Relaxed structures from a DFT study of the aqueous equilibrium [AuCl(H2O)3]²⁺ ⇌ [AuCl(OH)(H2O)2]⁺ + H⁺

They can include metastable forms and fragments. Learned potentials proposed many of the starting structures.

A dissolved species (1 Au, 1 Cl, 6 H and 3 O atoms, charge +2, singlet), relaxed in B3LYP-D4 in a continuum of water:
11
pbc="F F F"
Au -0.068 -0.498 0.235
Cl -0.24 -2.425 1.421
O 0.329 -1.594 -1.411
O -0.477 0.533 1.922
O 0.047 1.238 -0.896
H -0.459 1.974 -0.493
H 0.06 -1.121 -2.228
H -0.015 1.399 1.929
H 0.97 1.554 -0.981
H 1.288 -1.786 -1.501
H -1.436 0.726 2.002

A dissolved species (1 Au, 1 Cl, 6 H and 3 O atoms, charge +2, singlet), relaxed in B3LYP-D4 in a continuum of water:
11
pbc="F F F"
Au 0.193 0.416 -0.32
Cl 0.959 1.943 -1.814
O -0.514 -0.927 1.094
O 1.407 -0.956 -1.162
O -0.994 1.847 0.465
H 0.087 -1.69 1.218
H -1.383 -1.298 0.837
H 2.247 -1.041 -0.662
H 0.993 -1.846 -1.172
H -1.897 1.819 0.081
H -1.098 1.734 1.435

A dissolved species (1 Au, 1 Cl, 6 H and 3 O atoms, charge +2, singlet), relaxed in B3LYP-D4 in a continuum of water:
11
pbc="F F F"
Au 0.401 0.254 0.278
Cl 2.167 1.07 1.449
O -1.239 -0.425 -0.799
O -0.767 1.661 1.135
O 1.622 -1.13 -0.536
H -1.729 -1.123 -0.318
H -0.982 -0.814 -1.661
H -1.559 1.848 0.586
H -1.099 1.381 2.015
H 1.117 -1.927 -0.806
H 2.068 -0.795 -1.345

A dissolved species (1 Au, 1 Cl, 6 H and 3 O atoms, charge +2, singlet), relaxed in B3LYP-D4 in a continuum of water:
11
pbc="F F F"
Au 0.262 -0.253 0.357
Cl 1.093 -1.282 2.202
O -1.448 -1.294 0.585
O 2.023 0.704 0.11
O -0.46 0.731 -1.32
H -1.383 1.03 -1.189
H 2.446 0.98 0.951
H -2.106 -0.798 1.119
H 1.914 1.518 -0.429
H -1.874 -1.483 -0.279
H -0.467 0.147 -2.107

A dissolved species with 12 outer waters (1 Au, 1 Cl, 30 H and 15 O atoms, charge +2, singlet), relaxed in B3LYP-D4 in a continuum of water:
47
pbc="F F F"
Au 0.967 -1.193 0.954
Cl 2.244 -3.089 1.064
O -0.416 -2.228 -0.065
O 2.401 -0.215 1.958
O -0.167 0.515 0.89
H -1.144 0.322 1.129
H 2.021 0.207 2.812
H -1.166 -2.478 0.576
H 2.744 0.596 1.379
H -0.842 -1.655 -0.849
H -0.16 0.905 -0.061
O -1.438 -0.92 -1.941
H -0.992 -0.042 -1.932
H -2.365 -0.738 -1.646
O 0.964 2.888 2.048
H 0.448 3.708 2.053
H 0.386 2.209 1.646
O -2.624 0.018 1.48
H -3.06 0.656 2.066
H -3.172 -0.034 0.651
O -2.38 -2.696 1.568
H -2.178 -3.17 2.39
H -2.538 -1.754 1.814
O 2.497 1.124 -1.91
H 2.47 0.149 -2.07
H 2.984 1.528 -2.668
O 2.147 -1.567 -2.34
H 1.2 -1.747 -2.217
H 2.591 -2.163 -1.716
O 1.556 1.067 4.025
H 1.273 1.866 3.522
H 0.749 0.72 4.438
O -4.586 -3.02 -0.106
H -4.42 -3.696 -0.781
H -3.826 -3.083 0.515
O 3.145 1.787 0.633
H 2.931 1.597 -0.319
H 2.463 2.417 0.949
O -0.092 1.441 -1.497
H 0.879 1.442 -1.739
H -0.425 2.341 -1.628
O -3.9 -0.504 -0.836
H -4.611 0.012 -1.244
H -4.267 -1.411 -0.662
O 3.881 2.25 -3.998
H 3.315 2.714 -4.635
H 4.513 2.924 -3.7

A dissolved species (1 Au, 1 Cl, 5 H and 3 O atoms, charge +1, singlet), relaxed in B3LYP-D4 in a continuum of water:
10
pbc="F F F"
Au 0.021 0.268 -0.364
Cl -1.22 1.195 -2.025
O 1.214 -0.6 1.119
O -1.456 -1.084 0.207
O 1.506 1.461 -0.747
H 0.7 -0.82 1.92
H 1.936 -0.007 1.408
H -2.312 -0.676 0.443
H -1.649 -1.767 -0.464
H 1.259 2.031 -1.497

A dissolved species with 12 outer waters (1 Au, 1 Cl, 29 H and 15 O atoms, charge +1, singlet), relaxed in B3LYP-D4 in a continuum of water:
46
pbc="F F F"
Au -0.13 1.677 1.172
Cl -0.966 3.358 2.477
O -1.998 0.89 0.996
O 1.71 2.342 1.381
O 0.63 0.154 0.029
H 1.482 0.405 -0.454
H 1.775 2.99 2.127
H -1.943 -0.108 1.293
H -2.368 0.912 0.056
H -0.008 -0.146 -0.718
O 2.952 3.295 -0.812
H 2.435 3.067 0.005
H 2.376 3.88 -1.326
O -1.769 -1.506 1.772
H -0.862 -1.541 2.164
H -1.754 -2.058 0.951
O -0.79 -0.616 -1.956
H -0.18 -0.384 -2.702
H -1.574 -0.024 -2.006
O 0.655 -1.413 3.059
H 1.46 -0.923 2.762
H 0.986 -2.236 3.447
O -1.969 -2.739 -0.644
H -1.72 -3.669 -0.861
H -1.44 -2.152 -1.228
O -1.359 -5.379 -1.163
H -0.506 -5.646 -0.785
H -1.278 -5.585 -2.108
O -3.073 0.756 -1.391
H -3.691 -0.02 -1.296
H -3.595 1.498 -1.733
O 1.143 0.137 -3.7
H 1.803 0.326 -2.992
H 1.546 -0.553 -4.248
O -4.411 -1.534 -0.947
H -4.903 -1.909 -1.693
H -3.597 -2.09 -0.865
O 2.703 0.71 -1.474
H 3.53 0.239 -1.29
H 2.896 1.678 -1.336
O 2.248 4.075 3.429
H 1.633 4.822 3.503
H 3.11 4.486 3.26
O 2.909 0.035 2.32
H 3.348 -0.385 1.565
H 2.552 0.884 1.961
